Relaxed structures: P63/mmc Nb2AlC(0001) on R-3m Sb2Te3(0001)

13 cells of Nb2AlC(0001) on 7 of Sb2Te3(0001), with [2-750] along [41-50]; the film is strained by +1.5% and +1.5% in the plane and −1.3% along its normal. The learned potential PET-MAD placed the film on the substrate, for up to three pairs of terminations. DFT then relaxed up to 6 Å on each side of the interface, with the rest of the substrate held and the rest of the film rigid, and the same atoms of each slab alone.

The interface (26 Al, 26 C, 52 Nb, 42 Sb and 63 Te atoms), relaxed in r2SCAN+rVV10:
209
Lattice="-2.141 11.1251 0 -8.5641 -7.4168 0 0 0 56" pbc="T T F"
Te -6.418 -3.708 6.932
Te -8.559 0 6.932
Te -4.277 0 6.932
Te -10.7 3.709 6.932
Te -6.418 3.709 6.932
Te -2.136 3.709 6.932
Te -4.277 7.417 6.932
Sb -8.56 -2.469 8.623
Sb -4.278 -2.469 8.623
Sb -6.419 1.239 8.623
Sb -2.137 1.239 8.623
Sb -8.56 4.948 8.623
Sb -4.278 4.948 8.623
Sb -2.137 8.656 8.623
Te -8.562 -4.942 10.596
Te -6.421 -1.234 10.596
Te -2.139 -1.234 10.596
Te -8.562 2.474 10.596
Te -4.28 2.474 10.596
Te -6.421 6.183 10.596
Te -2.139 6.183 10.596
Sb -6.423 -3.708 12.563
Sb -8.564 0 12.563
Sb -4.282 0 12.563
Sb 0 0 12.563
Sb -6.423 3.708 12.563
Sb -2.141 3.708 12.563
Sb -4.282 7.417 12.563
Te -8.564 -2.472 14.264
Te -4.282 -2.472 14.264
Te -6.423 1.236 14.264
Te -2.141 1.236 14.264
Te -8.564 4.944 14.264
Te -4.282 4.944 14.264
Te -2.141 8.653 14.264
Te -8.564 -4.945 17.293
Te -6.423 -1.236 17.293
Te -2.141 -1.236 17.293
Te -8.564 2.472 17.293
Te -4.282 2.472 17.293
Te -6.423 6.181 17.293
Te -2.141 6.181 17.293
Sb -6.423 -3.708 18.994
Sb -8.564 0 18.994
Sb -4.282 0 18.994
Sb 0 0 18.994
Sb -6.423 3.708 18.994
Sb -2.141 3.708 18.994
Sb -4.282 7.417 18.994
Te -8.564 -2.472 20.968
Te -4.282 -2.472 20.968
Te -6.423 1.236 20.968
Te -2.141 1.236 20.968
Te -8.564 4.944 20.968
Te -4.282 4.944 20.968
Te -2.141 8.653 20.968
Sb -8.564 -4.945 22.942
Sb -6.423 -1.236 22.942
Sb -2.141 -1.236 22.942
Sb -8.564 2.472 22.942
Sb -4.282 2.472 22.942
Sb -6.423 6.181 22.942
Sb -2.141 6.181 22.942
Te -6.423 -3.708 24.643
Te -8.564 0 24.643
Te -4.282 0 24.643
Te 0 0 24.643
Te -6.423 3.708 24.643
Te -2.141 3.708 24.643
Te -4.282 7.417 24.643
Te -8.564 -2.472 27.672
Te -4.282 -2.472 27.672
Te -6.423 1.236 27.672
Te -2.141 1.236 27.672
Te -8.564 4.944 27.672
Te -4.282 4.944 27.672
Te -2.141 8.653 27.672
Sb -8.564 -4.945 29.373
Sb -6.423 -1.236 29.373
Sb -2.141 -1.236 29.373
Sb -8.564 2.472 29.373
Sb -4.282 2.472 29.373
Sb -6.423 6.181 29.373
Sb -2.141 6.181 29.373
Te -6.446 -3.684 31.349
Te -2.149 3.715 31.297
Te -4.284 7.403 31.331
Te -4.246 -0.001 31.354
Te -8.567 -7.394 31.502
Te -8.603 -0.008 31.533
Te -6.381 3.677 31.487
Sb -4.267 -2.438 33.052
Sb -8.675 4.966 33.301
Sb -4.263 5.077 33.337
Sb -8.524 -2.554 33.373
Sb -6.333 1.334 33.35
Sb -2.278 1.279 33.413
Sb -2.107 8.548 33.362
Te -8.563 2.492 34.95
Te -8.799 -4.955 35.303
Te -6.369 -1.494 35.266
Te -2.439 -1.104 35.282
Te -4.179 2.758 35.321
Te -2.025 5.953 35.31
Te -6.325 6.387 35.271
Nb -9.065 -2.97 37.533
Nb -2.299 1.868 37.526
Nb -3.621 4.719 37.548
Nb -5.911 -3.261 37.577
Nb -4.129 -0.706 37.601
Nb -4.945 7.586 37.588
Nb -7.73 -5.842 37.662
Nb -7.251 -0.387 37.659
Nb -5.447 2.152 37.664
Nb -8.559 2.436 37.672
Nb -6.759 4.994 37.653
Nb -1.809 7.309 37.667
Nb -3.107 10.128 37.654
C -2.139 3.682 38.736
C -7.574 -4.014 38.773
C -2.638 -1.726 38.8
C -5.778 -1.465 38.806
C -8.898 -1.178 38.805
C -0.827 0.838 38.794
C -3.943 1.114 38.783
C -5.253 3.964 38.804
C -8.392 4.247 38.847
C -3.459 6.532 38.789
C -6.572 6.815 38.798
C -7.084 1.4 38.858
C -10.203 1.69 38.858
Nb -6.078 -5.052 40.042
Nb -4.279 -2.494 40.015
Nb -7.419 -2.224 40.026
Nb -2.47 0.091 40.024
Nb -0.661 2.652 40.008
Nb -3.77 2.924 40.019
Nb -1.977 5.481 40.023
Nb -5.085 5.774 40.029
Nb -3.304 8.349 40.05
Nb -5.593 0.348 40.053
Nb -8.732 0.639 40.07
Nb -6.906 3.207 40.066
Nb -10.043 3.502 40.062
Al -7.738 -5.826 42.262
Al -5.926 -3.259 42.262
Al -9.055 -2.973 42.262
Al -4.114 -0.691 42.262
Al -7.244 -0.406 42.262
Al -2.303 1.876 42.262
Al -5.432 2.161 42.262
Al -8.561 2.447 42.262
Al -3.62 4.729 42.262
Al -6.749 5.014 42.262
Al -1.809 7.296 42.262
Al -4.938 7.581 42.262
Al -3.126 10.149 42.262
Nb -6.091 -5.065 44.469
Nb -4.279 -2.498 44.469
Nb -7.408 -2.213 44.469
Nb -2.468 0.07 44.469
Nb -5.597 0.355 44.469
Nb -8.726 0.64 44.469
Nb -0.656 2.637 44.469
Nb -3.785 2.922 44.469
Nb -6.914 3.207 44.469
Nb -10.043 3.493 44.469
Nb -1.974 5.489 44.469
Nb -5.103 5.775 44.469
Nb -3.291 8.342 44.469
C -7.574 -4.019 45.699
C -2.633 -1.737 45.699
C -5.762 -1.451 45.699
C -8.891 -1.166 45.699
C -0.821 0.831 45.699
C -3.95 1.116 45.699
C -7.079 1.401 45.699
C -10.209 1.686 45.699
C -2.139 3.683 45.699
C -5.268 3.969 45.699
C -8.397 4.254 45.699
C -3.456 6.536 45.699
C -6.585 6.821 45.699
Nb -7.739 -5.827 46.918
Nb -5.927 -3.26 46.918
Nb -9.056 -2.975 46.918
Nb -4.115 -0.693 46.918
Nb -7.245 -0.408 46.918
Nb -2.304 1.875 46.918
Nb -5.433 2.16 46.918
Nb -8.562 2.445 46.918
Nb -3.621 4.727 46.918
Nb -6.751 5.012 46.918
Nb -1.81 7.294 46.918
Nb -4.939 7.58 46.918
Nb -3.127 10.147 46.918
Al -6.084 -5.067 49.107
Al -4.272 -2.499 49.107
Al -7.402 -2.214 49.107
Al -2.461 0.068 49.107
Al -5.59 0.353 49.107
Al -8.719 0.638 49.107
Al -0.649 2.635 49.107
Al -3.778 2.921 49.107
Al -6.907 3.206 49.107
Al -10.037 3.491 49.107
Al -1.967 5.488 49.107
Al -5.096 5.773 49.107
Al -3.284 8.34 49.107

The strained slab of P63/mmc Nb2AlC(0001) alone (26 Al, 26 C and 52 Nb atoms), relaxed in r2SCAN+rVV10:
104
Lattice="-2.141 11.1251 0 -8.5641 -7.4168 0 0 0 25.6" pbc="T T F"
Nb -7.751 -5.834 7.052
Nb -5.939 -3.267 7.052
Nb -9.068 -2.981 7.052
Nb -4.128 -0.699 7.052
Nb -7.257 -0.414 7.052
Nb -2.316 1.868 7.052
Nb -5.445 2.153 7.052
Nb -8.574 2.439 7.052
Nb -3.633 4.721 7.052
Nb -6.763 5.006 7.052
Nb -1.822 7.288 7.052
Nb -4.951 7.573 7.052
Nb -3.139 10.141 7.052
C -7.582 -4.016 8.193
C -2.641 -1.734 8.193
C -5.77 -1.449 8.193
C -8.899 -1.164 8.193
C -0.829 0.833 8.193
C -3.959 1.118 8.193
C -7.088 1.404 8.193
C -10.217 1.689 8.193
C -2.147 3.686 8.193
C -5.276 3.971 8.193
C -8.405 4.256 8.193
C -3.464 6.538 8.193
C -6.594 6.824 8.193
Nb -6.095 -5.052 9.437
Nb -4.284 -2.485 9.437
Nb -7.413 -2.199 9.437
Nb -2.472 0.083 9.437
Nb -5.601 0.368 9.437
Nb -8.73 0.653 9.437
Nb -0.66 2.65 9.437
Nb -3.789 2.935 9.437
Nb -6.919 3.221 9.437
Nb -10.048 3.506 9.437
Nb -1.978 5.503 9.437
Nb -5.107 5.788 9.437
Nb -3.296 8.355 9.437
Al -7.742 -5.822 11.673
Al -5.93 -3.254 11.673
Al -9.059 -2.969 11.673
Al -4.119 -0.687 11.673
Al -7.248 -0.402 11.673
Al -2.307 1.88 11.673
Al -5.436 2.166 11.673
Al -8.565 2.451 11.673
Al -3.624 4.733 11.673
Al -6.754 5.018 11.673
Al -1.813 7.3 11.673
Al -4.942 7.586 11.673
Al -3.13 10.153 11.673
Nb -6.095 -5.061 13.88
Nb -4.283 -2.493 13.88
Nb -7.413 -2.208 13.88
Nb -2.472 0.074 13.88
Nb -5.601 0.359 13.88
Nb -8.73 0.644 13.88
Nb -0.66 2.641 13.88
Nb -3.789 2.927 13.88
Nb -6.918 3.212 13.88
Nb -10.048 3.497 13.88
Nb -1.978 5.494 13.88
Nb -5.107 5.779 13.88
Nb -3.295 8.346 13.88
C -7.578 -4.014 15.11
C -2.637 -1.732 15.11
C -5.766 -1.447 15.11
C -8.895 -1.162 15.11
C -0.825 0.835 15.11
C -3.954 1.12 15.11
C -7.084 1.406 15.11
C -10.213 1.691 15.11
C -2.143 3.688 15.11
C -5.272 3.973 15.11
C -8.401 4.258 15.11
C -3.46 6.54 15.11
C -6.59 6.825 15.11
Nb -7.743 -5.823 16.329
Nb -5.931 -3.256 16.329
Nb -9.06 -2.97 16.329
Nb -4.12 -0.688 16.329
Nb -7.249 -0.403 16.329
Nb -2.308 1.879 16.329
Nb -5.437 2.164 16.329
Nb -8.566 2.449 16.329
Nb -3.626 4.732 16.329
Nb -6.755 5.017 16.329
Nb -1.814 7.299 16.329
Nb -4.943 7.584 16.329
Nb -3.132 10.151 16.329
Al -6.088 -5.062 18.518
Al -4.277 -2.495 18.518
Al -7.406 -2.21 18.518
Al -2.465 0.072 18.518
Al -5.594 0.358 18.518
Al -8.723 0.643 18.518
Al -0.653 2.64 18.518
Al -3.782 2.925 18.518
Al -6.912 3.21 18.518
Al -10.041 3.495 18.518
Al -1.971 5.492 18.518
Al -5.1 5.778 18.518
Al -3.288 8.345 18.518

The interface (26 Al, 26 C, 52 Nb, 42 Sb and 63 Te atoms), relaxed in r2SCAN+rVV10:
209
Lattice="-2.141 11.1251 0 -8.5641 -7.4168 0 0 0 56" pbc="T T F"
Te -6.418 -3.708 6.99
Te -8.559 0 6.99
Te -4.277 0 6.99
Te -10.7 3.709 6.99
Te -6.418 3.709 6.99
Te -2.136 3.709 6.99
Te -4.277 7.417 6.99
Sb -8.56 -2.469 8.681
Sb -4.278 -2.469 8.681
Sb -6.419 1.239 8.681
Sb -2.137 1.239 8.681
Sb -8.56 4.948 8.681
Sb -4.278 4.948 8.681
Sb -2.137 8.656 8.681
Te -8.562 -4.942 10.653
Te -6.421 -1.234 10.653
Te -2.139 -1.234 10.653
Te -8.562 2.474 10.653
Te -4.28 2.474 10.653
Te -6.421 6.183 10.653
Te -2.139 6.183 10.653
Sb -6.423 -3.708 12.62
Sb -8.564 0 12.62
Sb -4.282 0 12.62
Sb 0 0 12.62
Sb -6.423 3.708 12.62
Sb -2.141 3.708 12.62
Sb -4.282 7.417 12.62
Te -8.564 -2.472 14.322
Te -4.282 -2.472 14.322
Te -6.423 1.236 14.322
Te -2.141 1.236 14.322
Te -8.564 4.944 14.322
Te -4.282 4.944 14.322
Te -2.141 8.653 14.322
Te -8.564 -4.945 17.35
Te -6.423 -1.236 17.35
Te -2.141 -1.236 17.35
Te -8.564 2.472 17.35
Te -4.282 2.472 17.35
Te -6.423 6.181 17.35
Te -2.141 6.181 17.35
Sb -6.423 -3.708 19.052
Sb -8.564 0 19.052
Sb -4.282 0 19.052
Sb 0 0 19.052
Sb -6.423 3.708 19.052
Sb -2.141 3.708 19.052
Sb -4.282 7.417 19.052
Te -8.564 -2.472 21.026
Te -4.282 -2.472 21.026
Te -6.423 1.236 21.026
Te -2.141 1.236 21.026
Te -8.564 4.944 21.026
Te -4.282 4.944 21.026
Te -2.141 8.653 21.026
Sb -8.564 -4.945 22.999
Sb -6.423 -1.236 22.999
Sb -2.141 -1.236 22.999
Sb -8.564 2.472 22.999
Sb -4.282 2.472 22.999
Sb -6.423 6.181 22.999
Sb -2.141 6.181 22.999
Te -6.423 -3.708 24.701
Te -8.564 0 24.701
Te -4.282 0 24.701
Te 0 0 24.701
Te -6.423 3.708 24.701
Te -2.141 3.708 24.701
Te -4.282 7.417 24.701
Te -8.564 -2.472 27.729
Te -4.282 -2.472 27.729
Te -6.423 1.236 27.729
Te -2.141 1.236 27.729
Te -8.564 4.944 27.729
Te -4.282 4.944 27.729
Te -2.141 8.653 27.729
Sb -8.564 -4.945 29.43
Sb -6.423 -1.236 29.43
Sb -2.141 -1.236 29.43
Sb -8.564 2.472 29.43
Sb -4.282 2.472 29.43
Sb -6.423 6.181 29.43
Sb -2.141 6.181 29.43
Te -8.549 -0.001 31.386
Te -10.689 3.702 31.363
Te -4.287 7.407 31.38
Te -6.427 -3.704 31.484
Te -4.229 0.005 31.471
Te -6.448 3.68 31.481
Te -2.163 3.747 31.466
Sb -4.274 -2.58 33.31
Sb -8.475 -2.366 33.305
Sb -4.405 4.931 33.324
Sb -8.717 4.977 33.329
Sb -2.14 8.662 33.299
Sb -6.305 1.162 33.355
Sb -2.107 1.374 33.36
Te -2.12 -1.193 35.024
Te -8.569 2.444 35.015
Te -2.183 6.226 35.036
Te -8.613 -4.755 35.325
Te -6.289 -1.288 35.336
Te -6.566 6.152 35.325
Te -4.303 2.526 35.57
Al -6.414 -3.623 37.545
Al -4.634 -1.02 37.644
Al -9.02 2.095 37.649
Al -1.026 4.013 37.643
Al -2.312 6.872 37.648
Al -5.445 7.194 37.646
Al -3.664 9.798 37.646
Al -8.239 -6.195 37.656
Al -7.733 -0.764 37.652
Al -2.852 1.546 37.728
Al -5.889 1.832 37.729
Al -4.114 4.285 37.722
Al -7.195 4.637 37.655
Nb -6.587 -5.436 39.773
Nb -4.782 -2.872 39.775
Nb -7.905 -2.593 39.771
Nb -2.975 -0.304 39.808
Nb -6.093 -0.013 39.817
Nb -9.222 0.266 39.769
Nb -1.158 2.257 39.82
Nb -7.406 2.84 39.811
Nb -10.544 3.114 39.767
Nb -2.469 5.101 39.81
Nb -5.595 5.395 39.817
Nb -3.789 7.962 39.767
Nb -4.284 2.545 39.897
C -8.065 -4.392 41.02
C -3.133 -2.117 41.016
C -6.263 -1.83 41.018
C -9.382 -1.542 41.014
C -1.319 0.449 41.031
C -7.583 1.03 41.031
C -8.899 3.886 41.017
C -3.948 6.163 41.03
C -7.084 6.452 41.019
C -2.142 8.729 41.005
C -4.45 0.728 41.065
C -2.625 3.311 41.067
C -5.775 3.603 41.066
Nb -8.231 -6.202 42.249
Nb -6.425 -3.632 42.247
Nb -7.746 -0.782 42.248
Nb -9.066 2.074 42.246
Nb -2.303 6.929 42.244
Nb -5.436 7.213 42.25
Nb -3.622 9.769 42.244
Nb -4.614 -1.075 42.259
Nb -2.793 1.494 42.279
Nb -5.942 1.785 42.281
Nb -0.979 4.075 42.26
Nb -4.116 4.367 42.281
Nb -7.256 4.648 42.261
Al -6.589 -5.44 44.459
Al -4.777 -2.873 44.459
Al -7.907 -2.588 44.459
Al -2.966 -0.306 44.459
Al -6.095 -0.02 44.459
Al -9.224 0.265 44.459
Al -1.154 2.262 44.459
Al -4.283 2.547 44.459
Al -7.412 2.832 44.459
Al -10.542 3.118 44.459
Al -2.472 5.114 44.459
Al -5.601 5.4 44.459
Al -3.789 7.967 44.459
Nb -8.231 -6.203 46.675
Nb -6.42 -3.635 46.675
Nb -4.608 -1.068 46.675
Nb -7.737 -0.783 46.675
Nb -2.796 1.499 46.675
Nb -5.926 1.785 46.675
Nb -9.055 2.07 46.675
Nb -0.985 4.067 46.675
Nb -4.114 4.352 46.675
Nb -7.243 4.637 46.675
Nb -2.302 6.919 46.675
Nb -5.431 7.205 46.675
Nb -3.62 9.772 46.675
C -8.068 -4.397 47.888
C -3.127 -2.115 47.888
C -6.256 -1.83 47.888
C -9.386 -1.545 47.888
C -1.316 0.452 47.888
C -4.445 0.737 47.888
C -7.574 1.023 47.888
C -2.633 3.305 47.888
C -5.762 3.59 47.888
C -8.892 3.875 47.888
C -3.951 6.157 47.888
C -7.08 6.443 47.888
C -2.139 8.725 47.888
Nb -6.586 -5.442 49.048
Nb -4.775 -2.875 49.048
Nb -7.904 -2.59 49.048
Nb -2.963 -0.308 49.048
Nb -6.092 -0.023 49.048
Nb -9.221 0.263 49.048
Nb -1.151 2.259 49.048
Nb -4.28 2.545 49.048
Nb -7.41 2.83 49.048
Nb -10.539 3.115 49.048
Nb -2.469 5.112 49.048
Nb -5.598 5.397 49.048
Nb -3.786 7.965 49.048

The strained slab of P63/mmc Nb2AlC(0001) alone (26 Al, 26 C and 52 Nb atoms), relaxed in r2SCAN+rVV10:
104
Lattice="-2.141 11.1251 0 -8.5641 -7.4168 0 0 0 25.6" pbc="T T F"
Al -8.23 -6.192 7.082
Al -6.418 -3.625 7.082
Al -4.606 -1.058 7.082
Al -7.735 -0.773 7.082
Al -2.795 1.51 7.082
Al -5.924 1.795 7.082
Al -9.053 2.08 7.082
Al -0.983 4.077 7.082
Al -4.112 4.362 7.082
Al -7.241 4.647 7.082
Al -2.3 6.929 7.082
Al -5.43 7.215 7.082
Al -3.618 9.782 7.082
Nb -6.591 -5.439 9.267
Nb -4.78 -2.871 9.267
Nb -7.909 -2.586 9.267
Nb -2.968 -0.304 9.267
Nb -6.097 -0.019 9.267
Nb -9.226 0.267 9.267
Nb -1.156 2.263 9.267
Nb -4.285 2.549 9.267
Nb -7.415 2.834 9.267
Nb -10.544 3.119 9.267
Nb -2.474 5.116 9.267
Nb -5.603 5.401 9.267
Nb -3.792 7.969 9.267
C -8.069 -4.39 10.5
C -3.128 -2.107 10.5
C -6.257 -1.822 10.5
C -9.387 -1.537 10.5
C -1.316 0.46 10.5
C -4.446 0.745 10.5
C -7.575 1.03 10.5
C -2.634 3.312 10.5
C -5.763 3.598 10.5
C -8.892 3.883 10.5
C -3.951 6.165 10.5
C -7.081 6.45 10.5
C -2.14 8.732 10.5
Nb -8.231 -6.194 11.726
Nb -6.419 -3.627 11.726
Nb -4.607 -1.06 11.726
Nb -7.737 -0.774 11.726
Nb -2.796 1.508 11.726
Nb -5.925 1.793 11.726
Nb -9.054 2.078 11.726
Nb -0.984 4.075 11.726
Nb -4.113 4.36 11.726
Nb -7.242 4.646 11.726
Nb -2.302 6.928 11.726
Nb -5.431 7.213 11.726
Nb -3.619 9.78 11.726
Al -6.59 -5.437 13.929
Al -4.778 -2.869 13.929
Al -7.907 -2.584 13.929
Al -2.966 -0.302 13.929
Al -6.096 -0.017 13.929
Al -9.225 0.269 13.929
Al -1.155 2.265 13.929
Al -4.284 2.551 13.929
Al -7.413 2.836 13.929
Al -10.542 3.121 13.929
Al -2.472 5.118 13.929
Al -5.601 5.403 13.929
Al -3.79 7.971 13.929
Nb -8.232 -6.199 16.145
Nb -6.42 -3.632 16.145
Nb -4.609 -1.064 16.145
Nb -7.738 -0.779 16.145
Nb -2.797 1.503 16.145
Nb -5.926 1.788 16.145
Nb -9.055 2.073 16.145
Nb -0.985 4.07 16.145
Nb -4.114 4.356 16.145
Nb -7.244 4.641 16.145
Nb -2.303 6.923 16.145
Nb -5.432 7.208 16.145
Nb -3.62 9.775 16.145
C -8.069 -4.394 17.358
C -3.128 -2.112 17.358
C -6.257 -1.826 17.358
C -9.386 -1.541 17.358
C -1.316 0.456 17.358
C -4.445 0.741 17.358
C -7.575 1.026 17.358
C -2.634 3.308 17.358
C -5.763 3.594 17.358
C -8.892 3.879 17.358
C -3.951 6.161 17.358
C -7.08 6.446 17.358
C -2.14 8.728 17.358
Nb -6.587 -5.439 18.518
Nb -4.775 -2.872 18.518
Nb -7.904 -2.586 18.518
Nb -2.964 -0.304 18.518
Nb -6.093 -0.019 18.518
Nb -9.222 0.266 18.518
Nb -1.152 2.263 18.518
Nb -4.281 2.548 18.518
Nb -7.41 2.834 18.518
Nb -10.54 3.119 18.518
Nb -2.47 5.116 18.518
Nb -5.599 5.401 18.518
Nb -3.787 7.968 18.518
